Relaxed structures from a DFT study of gaseous Et2O; name: diethyl ether

They can include metastable forms and fragments. An ion may have rearranged or come apart. Learned potentials proposed many of the starting structures.

The neutral form of the molecule with SMILES CCOCC (4 C, 10 H and 1 O atoms, singlet), relaxed in ωB97X-D3(BJ):
15
pbc="F F F"
C 2.268 -0.051 -0.863
C 1.214 0.318 0.164
O -0.043 -0.158 -0.275
C -1.09 0.142 0.627
C -2.391 -0.407 0.074
H 2.029 0.398 -1.839
H 3.259 0.308 -0.545
H 2.317 -1.144 -0.99
H 1.461 -0.123 1.152
H 1.174 1.418 0.304
H -0.871 -0.301 1.621
H -1.16 1.24 0.773
H -3.225 -0.186 0.759
H -2.326 -1.498 -0.057
H -2.615 0.044 -0.905

The cation of the molecule with SMILES CCOCC (4 C, 10 H and 1 O atoms, charge +1, doublet), relaxed in ωB97X-D3(BJ):
15
pbc="F F F"
C 1.551 1.009 -0.838
C 1.525 -0.103 0.172
O 0.274 -0.621 0.579
C -0.954 -0.125 0.062
C -2.126 -0.851 0.668
H 1.11 0.709 -1.802
H 1.044 1.916 -0.473
H 2.604 1.268 -1.02
H 2.01 0.141 1.146
H 2.075 -1.023 -0.136
H -0.876 -0.217 -1.044
H -0.942 0.971 0.249
H -2.088 -1.925 0.438
H -2.156 -0.713 1.758
H -3.051 -0.437 0.241

The neutral form of the molecule with SMILES [CH2]OCC (3 C, 7 H and 1 O atoms, doublet), relaxed in ωB97X-D3(BJ):
11
pbc="F F F"
C 1.975 -0.271 0.465
O 0.67 -0.614 0.387
C -0.16 0.336 -0.277
C -1.588 -0.163 -0.235
H 2.582 -0.97 1.025
H 2.237 0.781 0.396
H -0.065 1.306 0.228
H 0.19 0.453 -1.31
H -1.925 -0.277 0.797
H -2.247 0.548 -0.741
H -1.67 -1.13 -0.736

The cation of the molecule with SMILES [CH2]OCC (3 C, 7 H and 1 O atoms, charge +1, singlet), relaxed in ωB97X-D3(BJ):
11
pbc="F F F"
C 1.787 -0.278 0.686
O 0.913 -0.589 -0.124
C -0.153 0.393 -0.569
C -1.488 -0.154 -0.143
H 2.507 -1.052 0.957
H 1.836 0.729 1.112
H 0.108 1.352 -0.12
H -0.012 0.412 -1.649
H -1.579 -0.197 0.943
H -2.255 0.526 -0.523
H -1.665 -1.141 -0.571

The anion of the molecule with SMILES [CH2]OCC (3 C, 7 H and 1 O atoms, charge -1, singlet), relaxed in ωB97X-D3(BJ):
11
pbc="F F F"
C 1.213 -0.734 -1.106
O 1.09 0.444 -0.207
C -0.234 0.839 -0.046
C -1.031 -0.106 0.855
H 1.427 -1.599 -0.441
H 2.159 -0.546 -1.646
H -0.226 1.848 0.4
H -0.732 0.889 -1.029
H -0.566 -0.171 1.846
H -2.067 0.237 0.973
H -1.033 -1.1 0.4

The neutral form of the molecule with SMILES C[CH]OCC (4 C, 9 H and 1 O atoms, doublet), relaxed in ωB97X-D3(BJ):
14
pbc="F F F"
C 2.398 0.459 0.59
C 1.206 -0.404 0.369
O 0.058 0.269 0.069
C -1.074 -0.557 -0.188
C -2.252 0.329 -0.539
H 2.719 0.978 -0.336
H 3.246 -0.143 0.949
H 2.183 1.239 1.341
H 1.302 -1.411 -0.062
H -0.839 -1.25 -1.018
H -1.288 -1.168 0.707
H -2.484 1.013 0.292
H -2.033 0.932 -1.433
H -3.143 -0.286 -0.742

The cation of the molecule with SMILES C[CH]OCC (4 C, 9 H and 1 O atoms, charge +1, singlet), relaxed in ωB97X-D3(BJ):
14
pbc="F F F"
C 2.123 0.644 1.081
C 1.108 -0.171 0.411
O -0.106 0.101 0.514
C -1.162 -0.712 -0.172
C -1.886 0.178 -1.15
H 2.832 1.007 0.315
H 2.713 -0.018 1.741
H 1.684 1.477 1.644
H 1.398 -1.046 -0.201
H -0.655 -1.57 -0.637
H -1.795 -1.047 0.66
H -2.332 1.046 -0.644
H -1.223 0.52 -1.958
H -2.701 -0.409 -1.602

The anion of the molecule with SMILES C[CH]OCC (4 C, 9 H and 1 O atoms, charge -1, singlet), relaxed in ωB97X-D3(BJ):
14
pbc="F F F"
C 1.442 0.263 1.304
C 1.258 0.528 -0.189
O -0.108 1.095 -0.354
C -0.95 0.275 -1.107
C -1.371 -1.002 -0.375
H 1.126 1.105 1.977
H 2.514 0.068 1.51
H 0.887 -0.63 1.658
H 1.914 1.394 -0.437
H -1.855 0.873 -1.354
H -0.457 -0.012 -2.06
H -0.468 -1.591 -0.152
H -1.877 -0.755 0.575
H -2.056 -1.611 -0.994

The anion of the molecule with SMILES [CH2]COCC (4 C, 9 H and 1 O atoms, charge -1, singlet), relaxed in ωB97X-D3(BJ):
14
pbc="F F F"
C -2.699 1.055 -0.37
C -1.559 1.427 0.224
O 0.48 -0.427 1.386
C 1.462 -0.291 0.472
C 1.735 -1.57 -0.359
H -3.401 1.774 -0.815
H -2.976 -0.005 -0.437
H -1.308 2.498 0.274
H -0.842 0.701 0.691
H 2.466 0.007 0.911
H 1.263 0.527 -0.296
H 2.012 -2.401 0.315
H 2.549 -1.428 -1.101
H 0.817 -1.869 -0.896
